Relaxed structures from a DFT study of these cases:
- an O vacancy with 2 N in place of 2 O beside it near the interface of amorphous Al2O3 on amorphous InGa3Zn2O8
- an O vacancy near the interface of amorphous Al2O3 on amorphous InGa3Zn2O8

They can include metastable forms and reference structures, such as a clean host or a free molecule. Learned potentials proposed many of the starting structures, and made any amorphous part.

A periodic cell (Al52Ga30In10N2O155Zn20), relaxed in r2SCAN:
269
Lattice="11 0 0 0 11 0 0 0 25.3497" pbc="T T T"
Ga 8.337 3.96 0.312
O 7.874 9.425 0.251
O 0.318 9.975 0.307
In 2.539 3.93 0.454
Zn 7.56 0.364 0.649
Zn 3.671 0.67 0.69
O 5.615 7.251 0.774
Ga 9.606 9.137 0.934
Ga 5.543 5.271 0.962
Ga 3.476 7.394 0.987
O 5.867 3.221 1.206
O 3.694 5.513 1.155
O 9.003 5.491 1.171
O 1.547 7.78 1.205
In 0.033 6.243 1.282
O 8.99 2.835 1.637
O 3.053 2.296 1.66
Zn 10.923 2.912 1.705
O 3.333 10.091 1.717
O 0.416 1.046 1.804
Zn 1.474 9.731 1.925
O 6.277 0.349 2.139
O 9.013 10.595 2.134
O 0.846 4.471 2.295
O 9.869 7.827 2.318
Ga 6.035 2.087 2.606
O 6.004 5.495 2.803
Zn 8.33 6.38 2.803
O 3.936 7.811 2.795
O 7.281 7.969 3.119
Ga 10.316 0.398 3.165
Ga 5.634 7.273 3.336
Ga 2.822 1.978 3.425
Zn 8.698 3.595 3.351
Ga 3.873 9.818 3.446
In 7.294 9.998 3.409
O 0.393 9.843 3.608
O 4.64 2.515 3.843
O 0.924 6.694 3.819
Zn 4.767 4.558 3.91
Ga 10.716 8.082 3.945
O 7.258 2.389 3.962
O 2.89 0.312 4.112
Ga 1.265 4.779 4.065
O 9.965 1.843 4.307
O 8.684 5.188 4.333
Zn 2.768 7.106 4.295
O 5.444 9.708 4.384
O 1.751 2.911 4.543
O 3.089 5.191 4.676
O 8.624 10.622 4.926
O 2.964 8.867 5.03
Zn 1.649 10.328 5.137
Ga 8.263 1.442 5.239
O 5.186 7.142 5.169
Ga 5.437 2.378 5.554
O 5.838 4.189 5.633
O 9.975 7.922 5.578
O 0.473 4.643 5.781
Zn 10.608 2.898 5.9
Ga 4.639 8.762 5.964
O 6.592 1.068 6.122
In 7.731 4.922 6.222
Zn 4.722 5.812 6.434
O 8.683 2.787 6.532
In 2.389 3.782 6.503
Zn 10.667 6.26 6.551
O 3.969 2.324 6.695
In 9.017 9.445 6.652
O 0.557 10.211 6.658
O 4.47 10.337 6.992
O 6.982 9.039 7.181
O 1.318 6.952 7.343
O 0.881 2.417 7.432
Ga 6.253 10.707 7.375
O 9.141 5.634 7.489
Zn 1.395 0.532 7.739
O 6.24 5.88 7.682
Ga 0.834 8.64 7.688
O 3.572 4.984 7.751
O 4.164 7.9 7.77
O 8.785 0.12 8.029
O 10.072 8.64 8.321
Ga 4.335 1.762 8.398
In 7.942 2.084 8.488
Ga 3.776 9.64 8.649
O 6.017 1.038 8.688
Zn 2.769 6.58 8.678
In 6.089 7.689 8.816
O 3.025 0.6 8.863
O 1.969 9.315 8.929
Ga 5.372 4.686 8.956
O 7.054 3.86 9.124
Ga 0.293 2.622 9.212
Zn 8.668 5.022 9.251
O 0.181 0.742 9.606
O 4.408 3.138 9.61
O 9.579 3.107 9.566
O 5.384 9.558 9.627
Ga 9.478 7.737 9.778
Ga 9.499 10.842 9.764
O 1.546 3.807 9.868
O 7.753 7.168 9.92
O 4.838 6.102 10.05
O 10.026 6.086 10.327
Zn 1.793 10.882 10.338
O 8.076 0.863 10.46
Zn 6.156 0.115 10.568
O 2.05 6.707 10.564
Ga 3.043 3.166 10.812
O 9.792 9.31 10.828
In 0.645 5.222 11.187
O 2.873 9.69 11.337
O 2.291 1.631 11.525
In 8.963 2.503 11.631
Zn 7.779 6.27 11.744
Ga 2.187 8.097 11.781
Ga 4.477 6.181 11.864
O 5.095 0.845 12.021
O 3.672 4.359 12.134
O 10.919 3.347 12.18
O 8.162 4.472 12.198
O 6.056 7.002 12.359
O 10.108 0.819 12.522
Zn 3.437 0.089 12.556
Ga 9.912 8.904 12.645
Ga 0.82 1.457 12.755
O 3.438 7.312 12.939
O 8.502 7.743 12.911
O 0.621 8.115 12.861
O 0.812 5.474 13.271
N 7.791 2.083 13.436
Ga 6.148 1.121 13.497
Ga 6.803 8.372 13.451
O 7.032 10.259 13.462
O 1.746 10.993 13.527
Zn 3.261 3.558 13.76
Al 8.085 3.918 13.872
Al 0.224 3.961 13.925
Ga 8.74 0.429 13.959
O 1.43 2.637 14.094
Al 0.743 6.933 14.21
O 9.782 9.865 14.188
O 9.656 3.867 14.683
O 7.494 5.398 14.775
Al 3.731 7.454 14.769
O 4.216 5.673 14.999
O 5.847 7.629 14.976
O 3.287 9.267 15.039
N 5.421 1.406 15.178
O 10.322 7.189 15.184
Al 1.931 10.478 15.171
O 2.09 6.812 15.277
Al 5.88 5.764 15.592
O 3.264 3.434 15.66
Al 8.745 6.46 15.704
Al 9.982 8.941 15.681
O 8.228 0.311 15.817
O 0.89 4.324 15.815
Al 2.592 5.183 15.919
Al 1.519 2.504 16.006
O 8.339 8.226 16.012
O 2.322 0.921 16.122
O 0.606 9.652 16.093
Al 6.43 0.276 16.166
Al 4.811 2.716 16.259
O 5.696 9.739 16.378
O 10.787 1.99 16.468
Al 9.984 3.625 16.501
O 5.862 4.144 16.526
Al 6.641 8.244 16.629
Al 4.038 9.337 16.654
O 9.103 5.223 16.932
O 8.274 2.905 16.96
O 4.113 7.629 16.967
O 6.818 6.412 17.073
Al 8.458 1.224 17.334
Al 7.429 4.41 17.359
O 2.668 5.355 17.66
O 2.984 10.165 17.697
O 4.437 1.93 17.801
Al 1.154 9.654 17.848
O 6.895 0.474 17.912
O 1.803 2.683 17.891
Al 2.775 0.996 17.983
Al 2.973 7.028 18.18
O 10.505 3.63 18.328
O 1.518 7.993 18.272
Al 0.096 1.895 18.425
O 6.912 8.588 18.358
O 10.382 9.2 18.393
Al 1.33 4.412 18.488
O 1.067 0.299 18.6
O 9.541 0.892 18.633
O 0.276 5.836 18.717
Al 7.362 6.912 18.858
Al 9.6 5.153 18.994
Al 10.858 7.533 19.049
O 7.629 4.825 19.074
O 9.095 6.935 19.064
Al 6.523 10.182 19.233
Al 4.998 1.79 19.465
Al 9.557 10.33 19.474
O 4.907 9.445 19.725
O 3.42 0.935 19.827
O 3.593 6.886 19.817
O 6.089 6.522 20.034
O 0.611 2.014 20.234
O 5.98 3.06 20.24
O 2.049 4.341 20.171
O 8.023 10.011 20.213
O 6.027 0.646 20.341
Al 1.069 0.282 20.501
Al 6.267 4.813 20.546
O 2.078 9.759 20.587
O 9.882 4.838 20.732
Al 5.071 7.896 20.657
Al 3.756 10.354 20.727
O 0.213 7.573 20.795
Al 3.064 5.617 20.9
O 10.493 10.527 20.904
Al 1.438 3.091 21.287
Al 6.756 1.802 21.543
O 4.498 4.765 21.48
Al 0.145 5.899 21.605
Al 1.762 8.233 21.591
O 6.363 8.507 21.76
O 3.688 8.371 21.874
Al 7.67 9.611 21.907
O 8.4 2.485 21.978
O 1.904 6.371 21.992
O 7.289 5.013 22.062
Al 8.96 4.346 22.155
O 1.167 0.52 22.299
O 2.841 2.555 22.292
O 4.06 0.014 22.439
O 0.536 4.056 22.428
O 7.078 0.176 22.691
Al 4.282 3.503 22.698
Al 10.718 10.314 22.666
O 9.178 9.151 22.783
O 5.756 2.538 22.858
O 9.874 6.037 22.893
Al 2.646 0.923 23.055
O 0.907 8.951 23.086
Al 6.649 5.881 23.472
O 5.068 6.488 23.504
Al 4.31 8.026 23.478
Al 5.493 10.868 23.512
Al 8.834 1.844 23.587
Al 9.33 7.551 23.589
O 10.114 0.644 23.942
O 9.366 3.67 23.976
Al 0.139 4.057 24.104
O 7.671 7.183 24.107
O 5.456 9.235 24.204
O 4.16 3.566 24.462
O 2.974 8.096 24.636
O 2.226 0.62 24.71
Al 5.794 2.643 24.764
O 6.731 4.668 24.843
Al 1.155 8.468 24.809
O 5.211 0.922 24.895
O 7.614 1.988 24.87
O 1.006 5.255 25.019
O 10.369 7.778 25.014
O 0.633 2.682 25.12
Al 6.646 8.265 25.105
Al 0.534 0.824 25.278

A periodic cell (Al52Ga30In10N2O155Zn20, charge -1, net moment 1 μB), relaxed in r2SCAN:
269
Lattice="11 0 0 0 11 0 0 0 25.3497" pbc="T T T"
Ga 8.35 3.917 0.234
O 7.862 9.379 0.215
O 0.273 9.903 0.279
In 2.492 3.898 0.455
Zn 7.585 0.34 0.728
Zn 3.596 0.665 0.692
O 5.584 7.19 0.706
Ga 9.577 9.086 0.928
Ga 5.524 5.23 0.959
Ga 3.431 7.345 0.996
O 5.779 3.191 1.2
O 3.668 5.47 1.151
O 8.951 5.469 1.15
O 1.507 7.73 1.191
In 10.988 6.188 1.274
O 8.961 2.82 1.6
O 2.98 2.273 1.672
Zn 10.903 2.842 1.715
O 3.289 10.068 1.703
O 0.349 0.965 1.779
Zn 1.427 9.717 1.907
O 8.981 10.557 2.12
O 6.266 0.343 2.174
O 0.801 4.43 2.302
O 9.859 7.8 2.327
Ga 6.036 2.091 2.611
O 6.004 5.503 2.787
Zn 8.297 6.395 2.767
O 3.928 7.799 2.774
O 7.25 7.995 3.062
Ga 10.27 0.357 3.194
Zn 8.707 3.665 3.285
Ga 5.622 7.279 3.335
Ga 3.85 9.824 3.427
Ga 2.822 1.992 3.457
In 7.286 10.007 3.47
O 0.382 9.819 3.612
O 4.642 2.533 3.845
O 0.932 6.687 3.809
O 7.281 2.457 3.921
Zn 4.779 4.57 3.91
Ga 10.711 8.055 3.962
O 2.878 0.313 4.107
Ga 1.259 4.78 4.063
O 10.003 1.892 4.261
O 8.72 5.241 4.302
Zn 2.773 7.105 4.292
O 5.417 9.705 4.373
O 1.748 2.923 4.574
O 3.095 5.195 4.654
O 8.721 10.681 4.877
O 2.947 8.87 5.02
Zn 1.628 10.328 5.136
Ga 8.309 1.519 5.193
O 5.177 7.172 5.16
Ga 5.482 2.426 5.545
O 5.899 4.234 5.617
O 10.061 7.981 5.647
O 0.514 4.698 5.804
Zn 10.683 2.916 5.88
O 6.63 1.068 6.003
Ga 4.61 8.795 5.957
In 7.819 4.975 6.215
Zn 4.808 5.822 6.426
O 8.729 2.855 6.494
In 2.44 3.852 6.519
Zn 10.76 6.314 6.623
O 4.025 2.385 6.697
In 9.162 9.574 6.679
O 0.632 10.263 6.728
O 4.53 10.393 6.968
O 7.125 9.139 7.181
Ga 6.316 10.774 7.315
O 0.947 2.483 7.45
O 9.209 5.698 7.508
O 1.347 7.019 7.518
O 6.334 5.962 7.652
Zn 1.499 0.621 7.758
O 3.641 5.055 7.751
O 4.234 7.987 7.764
Ga 0.902 8.726 7.82
O 8.927 0.27 8.016
Ga 4.444 1.861 8.4
In 8.071 2.2 8.496
O 10.148 8.878 8.492
O 6.143 1.135 8.615
Zn 2.915 6.66 8.724
Ga 3.875 9.729 8.656
In 6.206 7.787 8.753
O 3.148 0.677 8.867
Ga 5.493 4.783 8.963
O 2.081 9.393 9.025
O 7.167 3.969 9.135
Ga 0.395 2.721 9.236
Zn 8.799 5.129 9.293
O 4.526 3.233 9.613
O 9.684 3.216 9.589
O 5.504 9.653 9.594
O 0.311 0.839 9.684
Ga 9.638 10.901 9.733
O 1.643 3.921 9.891
O 7.828 7.29 9.943
Ga 9.548 7.899 9.923
O 4.904 6.228 9.991
O 10.162 6.241 10.337
Zn 1.968 0.003 10.384
Zn 6.324 0.207 10.472
O 8.236 0.962 10.494
O 2.298 6.83 10.724
Ga 3.151 3.282 10.804
O 9.809 9.464 10.987
In 0.774 5.378 11.212
O 3.058 9.82 11.408
O 2.47 1.728 11.54
In 9.118 2.585 11.668
Zn 7.721 6.4 11.715
Ga 4.355 6.348 11.777
O 5.346 1.038 11.915
Ga 2.232 8.306 11.911
O 3.737 4.504 12.103
O 8.098 4.58 12.104
O 10.922 3.614 12.165
O 5.989 7.035 12.376
Zn 3.743 0.199 12.614
O 10.326 1.039 12.773
Ga 1.078 1.501 12.796
Ga 9.843 9.122 12.827
O 3.442 7.444 13.048
O 8.456 7.874 12.982
O 0.629 8.324 12.965
O 0.947 5.636 13.327
Ga 6.328 1.54 13.359
O 1.988 0.064 13.549
Ga 6.692 8.316 13.529
N 8.032 2.277 13.579
Zn 3.367 3.803 13.776
Al 8.111 4.157 13.79
O 6.562 10.119 13.797
Al 0.255 4.124 13.89
O 1.529 2.834 13.998
Al 0.795 7.092 14.268
O 9.679 10.064 14.399
Ga 9.343 1.018 14.514
O 9.657 4.331 14.636
O 7.423 5.521 14.759
Al 3.748 7.505 14.85
N 5.368 1.424 14.945
O 4.157 5.679 15.006
O 5.76 7.617 15.088
O 3.381 9.308 15.133
O 10.348 7.289 15.224
Al 2.019 10.481 15.182
O 2.094 6.89 15.396
Al 6.385 10.928 15.365
Al 5.821 5.783 15.622
Al 8.813 6.442 15.615
O 10.559 2.038 15.749
O 3.243 3.458 15.663
Al 9.941 8.997 15.842
O 8.051 0.368 15.93
Al 1.488 2.544 15.865
O 0.868 4.334 15.856
Al 2.561 5.207 15.938
O 2.244 0.967 16.095
O 8.296 8.161 16.056
O 0.656 9.662 16.05
Al 4.8 2.67 16.152
Al 9.862 3.639 16.4
O 5.834 4.117 16.437
O 5.755 9.797 16.541
Al 6.626 8.21 16.722
Al 4.089 9.364 16.774
O 8.174 2.912 16.94
O 9.018 5.237 16.935
O 4.11 7.652 17.066
O 6.684 6.367 17.175
Al 7.348 4.451 17.335
Al 8.033 1.244 17.463
O 4.357 1.96 17.686
O 2.636 5.333 17.681
O 2.917 10.209 17.663
O 1.594 2.608 17.81
Al 1.148 9.641 17.793
Al 2.736 1.041 17.939
O 10.39 3.51 18.206
Al 2.924 7.015 18.194
O 10.27 9.143 18.191
O 6.609 0.649 18.332
O 1.463 7.984 18.27
Al 1.263 4.373 18.405
O 9.438 0.864 18.485
O 6.936 8.553 18.451
O 0.963 0.251 18.606
Al 10.994 1.849 18.585
O 0.18 5.764 18.608
Al 7.312 6.849 18.923
Al 9.521 5.092 18.974
Al 10.808 7.473 18.992
O 7.576 4.789 19.073
O 9.052 6.885 19.129
Al 5.2 1.577 19.221
Al 6.456 10.082 19.364
Al 9.533 10.296 19.367
O 3.451 0.953 19.697
O 4.804 9.367 19.65
O 3.527 6.828 19.821
O 6.036 2.925 20.14
O 1.949 4.276 20.117
O 6.029 6.454 20.088
O 8.03 10.11 20.229
O 0.542 1.933 20.286
Al 1.071 0.178 20.498
Al 6.22 4.713 20.525
O 5.779 0.476 20.622
O 2.174 9.758 20.604
O 9.864 4.707 20.69
O 0.262 7.509 20.71
Al 4.987 7.849 20.651
Al 3.859 10.482 20.689
O 10.508 10.378 20.802
Al 3.018 5.52 20.863
Al 1.384 3.051 21.289
O 4.444 4.609 21.397
Al 6.643 1.823 21.49
Al 0.12 5.841 21.566
Al 1.806 8.172 21.554
O 6.335 8.591 21.619
O 3.673 8.239 21.898
Al 7.688 9.585 21.893
O 8.324 2.357 21.973
O 7.258 4.894 22.031
O 1.879 6.274 21.97
Al 8.941 4.226 22.156
O 1.097 0.427 22.293
O 2.766 2.465 22.279
O 0.489 4.005 22.426
O 3.997 10.945 22.494
Al 10.703 10.202 22.613
Al 4.208 3.412 22.683
O 9.174 9.07 22.724
O 7.178 0.117 22.846
O 9.837 6.043 22.779
O 5.697 2.473 22.852
O 0.895 8.854 23.049
Al 2.569 0.837 23.068
Al 6.639 5.782 23.447
O 5.063 6.397 23.405
Al 8.518 1.379 23.469
Al 4.283 7.922 23.493
Al 5.456 10.814 23.537
Al 9.308 7.488 23.562
O 10.016 0.49 23.886
O 9.306 3.764 23.946
O 7.638 7.124 24.05
Al 0.07 3.975 24.101
O 5.451 9.154 24.154
O 4.093 3.506 24.44
O 2.948 8.021 24.634
O 2.147 0.561 24.717
Al 5.747 2.603 24.776
O 6.684 4.594 24.826
Al 1.121 8.397 24.791
O 5.152 0.878 24.901
O 7.567 1.92 24.869
O 0.956 5.178 25.01
O 10.334 7.71 24.993
O 0.542 2.597 25.1
Al 6.643 8.209 25.081
Al 0.439 0.756 25.254

A periodic cell (Al52Ga30In10N2O155Zn20, charge +3, net moment 1 μB), relaxed in r2SCAN:
269
Lattice="11 0 0 0 11 0 0 0 25.3497" pbc="T T T"
Ga 8.39 3.875 0.214
O 7.891 9.395 0.218
O 0.31 9.92 0.291
In 2.542 3.889 0.424
Zn 7.535 0.335 0.692
Zn 3.656 0.665 0.658
O 5.646 7.181 0.721
Ga 5.567 5.218 0.942
Ga 9.606 9.106 0.916
Ga 3.46 7.318 0.989
O 8.973 5.436 1.145
O 5.82 3.182 1.199
O 3.71 5.451 1.166
In 10.999 6.192 1.23
O 1.541 7.721 1.204
O 8.978 2.8 1.632
O 3.019 2.272 1.662
Zn 10.914 2.89 1.661
O 3.301 10.122 1.739
O 0.401 1.016 1.753
Zn 1.462 9.667 1.904
O 6.255 0.325 2.177
O 8.973 10.546 2.169
O 0.799 4.458 2.303
O 9.85 7.792 2.299
Ga 5.983 2.066 2.604
Zn 8.304 6.404 2.71
O 6.005 5.459 2.793
O 3.944 7.804 2.761
Ga 10.318 0.386 3.095
O 7.249 7.973 3.114
Zn 8.592 3.68 3.242
Ga 5.622 7.232 3.302
Ga 2.757 1.962 3.424
Ga 3.845 9.874 3.454
In 7.266 9.982 3.458
O 0.341 9.806 3.578
O 4.587 2.508 3.845
Zn 4.688 4.554 3.83
O 0.856 6.687 3.886
O 7.204 2.42 3.967
Ga 10.634 8.065 3.958
Ga 1.205 4.786 4.064
O 2.814 0.32 4.164
Zn 2.718 7.105 4.188
O 9.965 1.75 4.306
O 8.677 5.231 4.28
O 5.394 9.787 4.441
O 1.692 2.905 4.561
O 3.048 5.195 4.658
O 2.897 8.853 4.971
O 5.193 7.164 5.141
Zn 1.538 10.265 5.098
O 8.464 10.634 5.084
Ga 8.26 1.49 5.188
Ga 5.408 2.446 5.534
O 5.796 4.247 5.6
O 9.965 7.993 5.646
Zn 10.649 2.852 5.814
O 0.449 4.636 5.813
Ga 4.544 8.751 5.905
In 7.698 4.997 6.121
O 6.61 1.246 6.273
Zn 4.667 5.832 6.374
O 8.716 2.84 6.472
In 2.359 3.794 6.484
Zn 10.637 6.266 6.523
O 3.944 2.337 6.698
O 0.475 10.229 6.681
In 8.992 9.507 6.77
O 4.372 10.344 6.965
O 6.966 9.14 7.286
Ga 6.138 10.757 7.278
O 9.06 5.722 7.446
O 0.836 2.36 7.467
O 1.216 6.949 7.455
Zn 1.529 0.544 7.552
O 3.546 4.986 7.726
O 6.201 5.905 7.655
O 4.071 7.881 7.663
Ga 0.713 8.639 7.727
In 7.846 2.169 8.319
O 8.698 0.234 8.427
Ga 4.28 1.806 8.412
O 9.993 8.705 8.458
Ga 3.648 9.566 8.557
O 5.947 0.991 8.738
Zn 2.724 6.56 8.683
In 6.032 7.694 8.745
O 2.958 0.644 8.857
Ga 5.289 4.72 8.889
O 1.859 9.391 8.912
O 6.984 3.881 9.104
Zn 8.619 5.032 9.139
Ga 0.241 2.623 9.216
O 9.497 3.135 9.53
O 4.367 3.179 9.617
O 5.125 9.38 9.652
O 1.446 3.897 9.841
Ga 9.344 7.859 9.92
O 4.678 6.144 9.964
O 7.606 7.37 10.042
O 0.007 0.94 10.148
Ga 9.35 10.974 10.13
Zn 1.681 10.924 10.279
Zn 5.715 10.982 10.39
O 9.768 6.118 10.485
O 1.861 6.829 10.573
Ga 2.962 3.308 10.773
O 9.691 9.399 11.073
O 7.977 0.893 11.222
In 0.554 5.343 11.199
O 2.725 9.768 11.349
O 2.4 1.714 11.527
In 9.132 2.668 11.607
Zn 7.903 6.157 11.681
Ga 4.427 6.129 11.791
Ga 2.079 8.174 11.822
O 5.186 0.608 12.055
O 10.995 3.453 12.131
O 3.562 4.447 12.129
O 8.05 4.284 12.294
O 6.097 6.668 12.375
Zn 3.422 0.123 12.517
Ga 0.927 1.623 12.709
Ga 6.803 0.814 12.849
O 3.491 7.406 12.806
Ga 9.833 8.999 12.912
O 8.522 7.692 13.02
O 0.572 8.272 13.041
O 10.091 1.232 13.092
O 0.427 5.646 13.323
Ga 6.744 8.072 13.375
O 1.709 0.087 13.508
O 6.994 10.035 13.634
Zn 3.717 3.255 13.66
Al 0.186 4.032 13.939
N 6.694 2.456 13.994
O 1.528 2.808 14.005
Al 7.899 4.017 14.017
Al 0.586 7.037 14.346
N 5.431 2.553 14.459
O 9.735 9.937 14.547
O 9.537 3.69 14.616
Al 3.74 7.521 14.581
O 7.486 5.563 14.793
Ga 9.883 0.828 14.879
O 5.78 7.689 14.94
O 4.219 5.801 15.017
O 3.437 9.332 14.968
Al 2.074 10.544 15.109
O 2.096 6.909 15.189
Al 7.454 10.066 15.349
O 10.259 7.311 15.497
O 3.244 3.57 15.634
Al 5.875 5.899 15.6
O 0.8 4.358 15.774
Al 2.606 5.271 15.81
O 8.311 0.488 15.907
Al 1.636 2.595 15.858
Al 8.607 6.623 15.906
O 2.48 1.028 15.978
O 8.179 8.539 16.05
O 10.816 1.909 16.084
Al 10.13 9.007 16.137
O 0.804 9.744 16.062
Al 4.844 3.036 16.195
O 5.964 9.904 16.317
Al 9.95 3.609 16.442
Al 4.271 9.537 16.529
O 5.873 4.384 16.643
O 9.094 5.195 16.886
Al 6.402 8.252 16.94
O 8.19 2.9 16.993
O 6.992 6.546 17.052
O 4.475 7.863 17.146
Al 7.463 4.454 17.413
Al 8.099 1.247 17.528
O 3.134 10.283 17.544
O 4.575 2.009 17.56
O 2.754 5.463 17.557
O 1.777 2.685 17.764
Al 1.414 9.716 17.771
Al 2.926 1.116 17.866
O 10.354 9.161 18.056
O 10.485 3.526 18.205
Al 3.157 7.11 18.154
O 1.648 8.041 18.187
O 6.707 0.596 18.347
Al 1.455 4.436 18.386
O 1.135 0.294 18.535
O 9.553 0.852 18.46
Al 0.124 1.861 18.483
O 0.325 5.787 18.529
O 7.011 8.599 18.55
Al 0.002 7.486 18.932
Al 9.68 5.12 18.951
Al 7.486 6.915 19.026
O 9.228 6.948 19.016
O 7.7 4.918 19.087
Al 5.355 1.613 19.171
Al 9.632 10.298 19.343
Al 6.545 10.107 19.515
O 3.627 1.024 19.591
O 4.872 9.424 19.668
O 3.655 6.854 19.794
O 6.173 2.982 20.083
O 2.076 4.324 20.088
O 6.135 6.512 20.101
O 0.663 1.961 20.205
O 8.168 10.172 20.262
Al 1.16 0.219 20.462
Al 6.294 4.764 20.547
O 5.887 0.542 20.638
O 0.406 7.543 20.648
O 2.292 9.825 20.558
O 9.971 4.779 20.664
Al 5.072 7.91 20.659
O 10.649 10.34 20.738
Al 3.96 10.577 20.661
Al 3.126 5.57 20.863
Al 1.464 3.084 21.244
O 4.545 4.641 21.385
Al 6.742 1.9 21.478
Al 1.91 8.226 21.544
O 6.442 8.703 21.549
Al 0.227 5.885 21.561
O 3.754 8.253 21.898
Al 7.808 9.646 21.925
O 8.422 2.393 21.964
O 7.354 4.927 22.026
O 1.975 6.309 21.963
Al 9.047 4.27 22.141
O 2.841 2.492 22.235
O 1.163 0.471 22.253
O 0.558 4.025 22.393
O 4.073 10.992 22.469
Al 10.8 10.227 22.583
Al 4.277 3.435 22.666
O 9.284 9.092 22.721
O 5.777 2.516 22.835
O 9.931 6.078 22.759
O 7.273 0.141 22.878
Al 2.634 0.87 23.043
O 0.989 8.888 23.036
O 5.143 6.42 23.401
Al 8.605 1.412 23.465
Al 6.713 5.785 23.452
Al 4.327 7.925 23.504
Al 5.531 10.824 23.513
Al 9.375 7.505 23.552
O 10.103 0.515 23.866
O 9.379 3.796 23.939
O 7.706 7.14 24.04
Al 0.143 3.997 24.073
O 5.506 9.159 24.133
O 4.146 3.505 24.425
O 2.994 8.022 24.648
O 2.207 0.569 24.689
Al 5.807 2.623 24.757
O 6.725 4.585 24.82
Al 1.17 8.411 24.783
O 5.244 0.881 24.896
O 7.642 1.958 24.868
O 1.019 5.196 24.997
O 10.39 7.725 24.987
O 0.61 2.621 25.084
Al 6.686 8.207 25.069
Al 0.501 0.772 25.226
